Relaxed surfaces of ZrSSe2 (P21/m)

Miller indices refer to the conventional cell with roughly a = 5.3 Å, b = 3.7 Å, c = 9.3 Å, beta = 97.5°. A slab's termination, or an adsorbate's site, needn't be the most stable one. Unless it was free, the lattice is the bulk crystal's, which may come from another functional.

A (001) slab (2 S, 4 Se and 2 Zr atoms), relaxed in RPBE:
8
Lattice="3.7092 0 0 0 5.2883 0 0 0 21.1598" pbc="T T F"
Se 0.927 0.422 7.4
Se 0.927 3.344 7.574
Zr 2.782 4.592 9.192
S 2.782 1.934 10.123
S 0.927 4.594 11.037
Zr 0.927 1.935 11.968
Se 2.782 3.183 13.586
Se 2.782 0.817 13.76

A (001) slab with H added as an adsorbate (1 H, 4 S, 8 Se and 4 Zr atoms, net moment 0.1 μB), relaxed in RPBE with the first 8 atoms held:
17
Lattice="3.7092 5.2883 0 -3.7092 5.2883 0 0 0 21.1598" pbc="T T F"
Se -2.782 5.71 6.15
Se 0.927 5.71 6.15
Se 0.927 3.344 6.324
Se 0.927 8.632 6.324
Zr -0.927 4.592 7.942
Zr 2.782 4.592 7.942
S -0.927 1.934 8.873
S -0.927 7.222 8.873
S -2.792 4.591 9.782
S 0.94 4.59 9.785
Zr 0.879 1.926 10.725
Zr 0.968 7.214 10.725
Se -0.928 5.986 12.34
Se -0.933 8.699 12.273
Se -0.932 3.302 12.359
Se 2.783 6.066 12.501
H -0.929 8.425 13.732

A (001) slab with H added as an adsorbate (1 H, 4 S, 8 Se and 4 Zr atoms), relaxed in RPBE with the first 8 atoms held:
17
Lattice="3.7092 5.2883 0 -3.7092 5.2883 0 0 0 21.1598" pbc="T T F"
Se -2.782 5.71 6.15
Se 0.927 5.71 6.15
Se 0.927 3.344 6.324
Se 0.927 8.632 6.324
Zr -0.927 4.592 7.942
Zr 2.782 4.592 7.942
S -0.927 1.934 8.873
S -0.927 7.222 8.873
S -2.777 4.576 9.79
S 0.915 4.585 9.801
Zr 0.918 1.905 10.715
Zr 0.968 7.198 10.697
Se -0.952 3.106 12.422
Se 2.808 5.86 12.417
Se -0.939 8.413 12.391
H 0.428 5.776 12.518
Se -1.101 5.813 12.702

A (001) slab with H added as an adsorbate (1 H, 4 S, 8 Se and 4 Zr atoms, net moment 0.2 μB), relaxed in RPBE with the first 8 atoms held:
17
Lattice="3.7092 5.2883 0 -3.7092 5.2883 0 0 0 21.1598" pbc="T T F"
Se -2.782 5.71 6.15
Se 0.927 5.71 6.15
Se 0.927 3.344 6.324
Se 0.927 8.632 6.324
Zr -0.927 4.592 7.942
Zr 2.782 4.592 7.942
S -0.927 1.934 8.873
S -0.927 7.222 8.873
S 0.963 4.459 9.826
S -2.79 4.596 9.793
Zr 0.926 1.88 10.798
Zr 0.882 7.339 10.755
H 1.673 5.225 10.914
Se -0.926 3.201 12.404
Se -0.909 5.934 12.396
Se 2.74 5.916 12.43
Se -0.94 8.468 12.47
